Relaxed surfaces of ZnBe4Se5 (P21)

Miller indices refer to the conventional cell with roughly a = 6.4 Å, b = 6.1 Å, c = 9.8 Å, beta = 109.1°. A slab's termination, or an adsorbate's site, needn't be the most stable one. Unless it was free, the lattice is the bulk crystal's, which may come from another functional.

A (001) slab (16 Be, 20 Se and 4 Zn atoms), relaxed in r2SCAN+rVV10 with the first 16 atoms held:
40
Lattice="6.0969 0 0 0 6.3998 0 0 0 30.7367" pbc="T T F"
Se 3.862 1.011 12.521
Be 3.059 5.339 12.616
Se 0.798 5.357 12.628
Be 0.001 1.057 12.668
Be 6.096 4.314 14.445
Zn 3.035 2.139 14.503
Se 0.611 2.158 14.521
Se 3.859 4.42 14.484
Se 0.813 5.38 16.215
Be 3.045 5.348 16.34
Be 6.093 1.042 16.362
Se 3.862 1.01 16.486
Se 0.811 1.97 18.218
Se 3.659 4.233 18.181
Zn 6.083 4.251 18.199
Be 3.047 2.076 18.256
Se 0.794 2.142 6.822
Se 3.841 4.272 7.103
Be 2.795 2.448 7.516
Be 5.902 3.886 7.547
Se 3.657 1.035 8.935
Zn 0.002 1.09 8.855
Be 3.063 5.245 8.937
Se 0.803 5.185 8.975
Be 3.048 2.14 10.803
Se 3.842 4.245 10.817
Se 0.805 2.174 10.916
Be 0.008 4.255 10.855
Be 3.05 5.332 20.025
Se 3.843 1.042 20.079
Be 0.012 1.051 20.081
Se 0.807 5.371 20.189
Se 3.852 4.209 21.776
Be 3.085 2.118 21.928
Se 0.794 2.153 21.904
Be 6.095 4.281 21.982
Be 5.848 0.796 23.282
Zn 2.787 5.669 23.362
Se 3.851 1.316 23.842
Se 0.526 5.286 23.89

A (001) slab (16 Be, 20 Se and 4 Zn atoms), relaxed in r2SCAN+rVV10:
40
Lattice="6.0969 0 0 0 6.3998 0 0 0 30.8454" pbc="T T F"
Se 3.879 4.264 6.814
Se 0.822 2.139 7.018
Be 2.878 2.513 7.507
Be 5.881 3.953 7.509
Be 0.039 1.154 8.845
Zn 3.075 5.312 8.843
Se 3.881 1.215 8.937
Se 0.635 5.372 8.948
Se 0.833 2.18 10.671
Be 3.068 2.153 10.807
Be 0.019 4.248 10.816
Se 3.877 4.227 10.906
Se 3.681 1.038 12.636
Zn 0.007 1.058 12.651
Se 0.831 5.175 12.668
Be 3.068 5.28 12.691
Be 3.07 2.14 14.485
Se 3.866 4.239 14.516
Be 0.03 4.255 14.538
Se 0.835 2.185 14.632
Se 3.883 1.01 16.213
Be 3.078 5.34 16.307
Se 0.818 5.355 16.33
Be 0.021 1.056 16.36
Zn 3.055 2.138 18.195
Se 0.632 2.158 18.209
Be 0.02 4.315 18.155
Se 3.879 4.42 18.178
Se 0.829 5.368 19.939
Be 0.02 1.043 20.039
Be 3.068 5.347 20.029
Se 3.881 1.015 20.175
Se 0.833 1.98 21.908
Se 3.683 4.223 21.898
Be 3.087 2.042 22.001
Zn 0.027 4.283 22.002
Be 5.926 0.683 23.339
Be 2.833 5.642 23.336
Se 3.87 1.056 23.827
Se 0.831 5.331 24.032
